Relaxed surfaces of Sc6SbSe5 (C2/m)

Miller indices refer to the conventional cell with roughly a = 6.8 Å, b = 11.8 Å, c = 6.8 Å, beta = 109.5°. A slab's termination, or an adsorbate's site, needn't be the most stable one. Unless it was free, the lattice is the bulk crystal's, which may come from another functional.

A (10-1) slab with H added as an adsorbate (1 H, 3 Sb, 18 Sc and 15 Se atoms), relaxed in RPBE with the first 24 atoms held:
37
Lattice="7.9236 0 0 0 11.8955 0 0 0 20.6819" pbc="T T F"
Sb 2.005 5.948 5.841
Se 1.986 1.961 6.147
Se 5.969 1.97 6.099
Se 1.986 9.934 6.147
Se 5.969 9.925 6.099
Se 5.953 5.948 6.243
Sc 3.963 0 6.381
Sc 0.026 0 6.534
Sc 4.001 3.934 6.51
Sc 7.92 3.939 6.511
Sc 4.001 7.962 6.51
Sc 7.92 7.957 6.511
Sc 2.013 5.948 9.028
Se 0.02 0 9.091
Sb 3.982 0 9.091
Sc 1.909 2.037 9.093
Sc 6.054 2.037 9.088
Se 0.02 4.023 9.091
Se 3.982 3.952 9.091
Se 0.02 7.873 9.091
Se 3.982 7.944 9.091
Sc 1.909 9.858 9.093
Sc 6.054 9.858 9.088
Sc 5.95 5.948 9.154
Sc 0.014 0 11.65
Sc 3.965 3.929 11.676
Sc 0.041 3.969 11.669
Sc 0.041 7.927 11.669
Sc 3.965 7.967 11.676
Se 2.02 5.948 11.934
Sc 4.007 0 12.016
Se 1.969 1.999 12.009
Se 6.004 1.992 11.969
Se 1.969 9.896 12.009
Se 6.004 9.904 11.969
Sb 5.945 5.948 12.352
H 3.983 0 13.857

A (10-1) slab with H added as an adsorbate (1 H, 3 Sb, 18 Sc and 15 Se atoms), relaxed in RPBE with the first 24 atoms held:
37
Lattice="7.9236 0 0 0 11.8955 0 0 0 20.6819" pbc="T T F"
Sb 2.005 5.948 5.841
Se 1.986 1.961 6.147
Se 5.969 1.97 6.099
Se 1.986 9.934 6.147
Se 5.969 9.925 6.099
Se 5.953 5.948 6.243
Sc 3.963 0 6.381
Sc 0.026 0 6.534
Sc 4.001 3.934 6.51
Sc 7.92 3.939 6.511
Sc 4.001 7.962 6.51
Sc 7.92 7.957 6.511
Sc 2.013 5.948 9.028
Se 0.02 0 9.091
Sb 3.982 0 9.091
Sc 1.909 2.037 9.093
Sc 6.054 2.037 9.088
Se 0.02 4.023 9.091
Se 3.982 3.952 9.091
Se 0.02 7.873 9.091
Se 3.982 7.944 9.091
Sc 1.909 9.858 9.093
Sc 6.054 9.858 9.088
Sc 5.95 5.948 9.154
Sc 0.026 11.74 11.622
Sc 0.064 4.115 11.654
Sc 0.012 7.928 11.676
Sc 3.95 7.993 11.669
Se 6.26 1.971 11.844
Sc 4.048 3.579 11.842
Sc 4.038 0.414 11.944
Se 1.78 1.979 11.871
Se 2.045 5.971 11.937
Se 5.926 9.954 12.022
Se 2.012 9.923 12.066
Sb 5.877 5.934 12.345
H 4.031 2.007 13.195

A (10-1) slab with OH added as an adsorbate (1 H, 1 O, 3 Sb, 18 Sc and 15 Se atoms), relaxed in RPBE with the first 24 atoms held:
38
Lattice="7.9236 0 0 0 11.8955 0 0 0 20.6819" pbc="T T F"
Sb 2.005 5.948 5.841
Se 1.986 1.961 6.147
Se 5.969 1.97 6.099
Se 1.986 9.934 6.147
Se 5.969 9.925 6.099
Se 5.953 5.948 6.243
Sc 3.963 0 6.381
Sc 0.026 0 6.534
Sc 4.001 3.934 6.51
Sc 7.92 3.939 6.511
Sc 4.001 7.962 6.51
Sc 7.92 7.957 6.511
Sc 2.013 5.948 9.028
Se 0.02 0 9.091
Sb 3.982 0 9.091
Sc 1.909 2.037 9.093
Sc 6.054 2.037 9.088
Se 0.02 4.023 9.091
Se 3.982 3.952 9.091
Se 0.02 7.873 9.091
Se 3.982 7.944 9.091
Sc 1.909 9.858 9.093
Sc 6.054 9.858 9.088
Sc 5.95 5.948 9.154
Sc 0.014 0 11.638
Sc 3.964 3.925 11.668
Sc 0.042 3.99 11.666
Sc 0.042 7.905 11.666
Sc 3.964 7.97 11.668
Se 6.006 1.993 11.948
Se 2.024 5.948 11.942
Se 6.006 9.902 11.948
Se 1.963 2.003 11.991
Se 1.963 9.892 11.991
Sc 4.007 0 12.214
Sb 5.937 5.948 12.365
O 4 11.894 14.079
H 3.974 11.873 15.041

A (10-1) slab (3 Sb, 18 Sc and 15 Se atoms), relaxed in RPBE with the first 24 atoms held:
36
Lattice="7.9236 0 0 0 11.8955 0 0 0 20.6819" pbc="T T F"
Sb 2.005 5.948 5.841
Se 1.986 1.961 6.147
Se 5.969 1.97 6.099
Se 1.986 9.934 6.147
Se 5.969 9.925 6.099
Se 5.953 5.948 6.243
Sc 3.963 0 6.381
Sc 0.026 0 6.534
Sc 4.001 3.934 6.51
Sc 7.92 3.939 6.511
Sc 4.001 7.962 6.51
Sc 7.92 7.957 6.511
Sc 2.013 5.948 9.028
Se 0.02 0 9.091
Sb 3.982 0 9.091
Sc 1.909 2.037 9.093
Sc 6.054 2.037 9.088
Se 0.02 4.023 9.091
Se 3.982 3.952 9.091
Se 0.02 7.873 9.091
Se 3.982 7.944 9.091
Sc 1.909 9.858 9.093
Sc 6.054 9.858 9.088
Sc 5.95 5.948 9.154
Sc 0.012 0 11.645
Sc 0.041 3.944 11.67
Sc 3.961 3.936 11.671
Sc 0.041 7.951 11.67
Sc 3.961 7.959 11.671
Sc 3.997 0 11.799
Se 2.009 5.948 11.939
Se 5.975 1.962 12.035
Se 5.975 9.934 12.035
Se 1.992 1.971 12.084
Se 1.992 9.925 12.085
Sb 5.955 5.948 12.354

A (131) slab with H added as an adsorbate (1 H, 3 Sb, 18 Sc and 15 Se atoms), relaxed in RPBE with the first 24 atoms held:
37
Lattice="8.8567 0 0 3.5261 10.65 0 0 0 20.6892" pbc="T T F"
Sb 2.653 7.992 5.825
Se 9.737 2.685 6.102
Se 6.215 9.781 6.131
Se 6.209 0.927 6.155
Se 4.454 4.432 6.162
Se 7.957 6.2 6.22
Sc 3.561 1.791 6.386
Sc 8.868 0.045 6.484
Sc 10.613 5.31 6.517
Sc 5.339 7.096 6.515
Sc 8.831 8.895 6.514
Sc 7.092 3.557 6.57
Sc 2.656 8.008 9.024
Sc 6.324 0.875 9.102
Sb 3.549 1.787 9.095
Sc 9.63 2.698 9.088
Se 7.047 3.58 9.135
Sc 4.453 4.542 9.105
Se 10.621 5.341 9.096
Se 5.312 7.112 9.095
Se 8.859 8.882 9.093
Sc 6.171 9.682 9.085
Se 3.576 10.643 9.054
Sc 7.967 6.216 9.165
Sc 0.027 0.006 11.62
Sc 7.067 3.536 11.71
Sc 1.795 5.327 11.681
Sc 5.281 7.125 11.672
Sc 8.855 8.912 11.679
Se 2.661 8.02 11.949
Se 6.256 0.872 12.011
Sc 3.527 1.783 12.023
Se 9.707 2.659 11.967
Se 4.411 4.477 11.999
Se 6.17 9.757 11.971
Sb 7.969 6.228 12.349
H 3.561 1.776 13.864

A (131) slab with H added as an adsorbate (1 H, 3 Sb, 18 Sc and 15 Se atoms), relaxed in RPBE with the first 24 atoms held:
37
Lattice="8.8567 0 0 3.5261 10.65 0 0 0 20.6892" pbc="T T F"
Sb 2.653 7.992 5.825
Se 9.737 2.685 6.102
Se 6.215 9.781 6.131
Se 6.209 0.927 6.155
Se 4.454 4.432 6.162
Se 7.957 6.2 6.22
Sc 3.561 1.791 6.386
Sc 8.868 0.045 6.484
Sc 10.613 5.31 6.517
Sc 5.339 7.096 6.515
Sc 8.831 8.895 6.514
Sc 7.092 3.557 6.57
Sc 2.656 8.008 9.024
Sc 6.324 0.875 9.102
Sb 3.549 1.787 9.095
Sc 9.63 2.698 9.088
Se 7.047 3.58 9.135
Sc 4.453 4.542 9.105
Se 10.621 5.341 9.096
Se 5.312 7.112 9.095
Se 8.859 8.882 9.093
Sc 6.171 9.682 9.085
Se 3.576 10.643 9.054
Sc 7.967 6.216 9.165
Sc 3.66 10.645 11.603
Sc 10.531 5.334 11.663
Sc 5.287 7.235 11.662
Sc 8.815 8.782 11.666
Se 6.366 0.643 11.883
Sc 3.902 1.951 11.932
Sc 6.745 3.413 11.856
Se 4.271 4.692 11.88
Se 11.51 8.024 11.942
Se 0.905 2.64 11.976
Se 6.263 9.86 12.034
Sb 7.867 6.136 12.392
H 5.33 2.673 13.163

A (131) slab with OH added as an adsorbate (1 H, 1 O, 3 Sb, 18 Sc and 15 Se atoms), relaxed in RPBE with the first 24 atoms held:
38
Lattice="8.8567 0 0 3.5261 10.65 0 0 0 20.6892" pbc="T T F"
Sb 2.653 7.992 5.825
Se 9.737 2.685 6.102
Se 6.215 9.781 6.131
Se 6.209 0.927 6.155
Se 4.454 4.432 6.162
Se 7.957 6.2 6.22
Sc 3.561 1.791 6.386
Sc 8.868 0.045 6.484
Sc 10.613 5.31 6.517
Sc 5.339 7.096 6.515
Sc 8.831 8.895 6.514
Sc 7.092 3.557 6.57
Sc 2.656 8.008 9.024
Sc 6.324 0.875 9.102
Sb 3.549 1.787 9.095
Sc 9.63 2.698 9.088
Se 7.047 3.58 9.135
Sc 4.453 4.542 9.105
Se 10.621 5.341 9.096
Se 5.312 7.112 9.095
Se 8.859 8.882 9.093
Sc 6.171 9.682 9.085
Se 3.576 10.643 9.054
Sc 7.967 6.216 9.165
Sc 0.039 0 11.613
Sc 7.061 3.543 11.702
Sc 1.796 5.338 11.673
Sc 5.284 7.126 11.667
Sc 8.862 8.907 11.672
Se 9.707 2.661 11.943
Se 6.177 9.757 11.949
Se 6.264 0.871 11.995
Se 4.41 4.48 11.979
Se 2.667 8.022 11.957
Sc 3.53 1.786 12.212
Sb 7.969 6.229 12.358
O 3.538 1.78 14.077
H 3.551 1.831 15.038

A (131) slab (3 Sb, 18 Sc and 15 Se atoms), relaxed in RPBE with the first 24 atoms held:
36
Lattice="8.8567 0 0 3.5261 10.65 0 0 0 20.6892" pbc="T T F"
Sb 2.653 7.992 5.825
Se 9.737 2.685 6.102
Se 6.215 9.781 6.131
Se 6.209 0.927 6.155
Se 4.454 4.432 6.162
Se 7.957 6.2 6.22
Sc 3.561 1.791 6.386
Sc 8.868 0.045 6.484
Sc 10.613 5.31 6.517
Sc 5.339 7.096 6.515
Sc 8.831 8.895 6.514
Sc 7.092 3.557 6.57
Sc 2.656 8.008 9.024
Sc 6.324 0.875 9.102
Sb 3.549 1.787 9.095
Sc 9.63 2.698 9.088
Se 7.047 3.58 9.135
Sc 4.453 4.542 9.105
Se 10.621 5.341 9.096
Se 5.312 7.112 9.095
Se 8.859 8.882 9.093
Sc 6.171 9.682 9.085
Se 3.576 10.643 9.054
Sc 7.967 6.216 9.165
Sc 0.008 0.019 11.618
Sc 7.093 3.526 11.704
Sc 1.793 5.329 11.676
Sc 5.288 7.127 11.675
Sc 8.874 8.911 11.672
Sc 3.539 1.782 11.805
Se 0.896 2.646 12.032
Se 2.672 8.021 11.967
Se 6.175 9.793 12.02
Se 6.218 0.887 12.084
Se 4.412 4.44 12.051
Sb 7.972 6.23 12.367
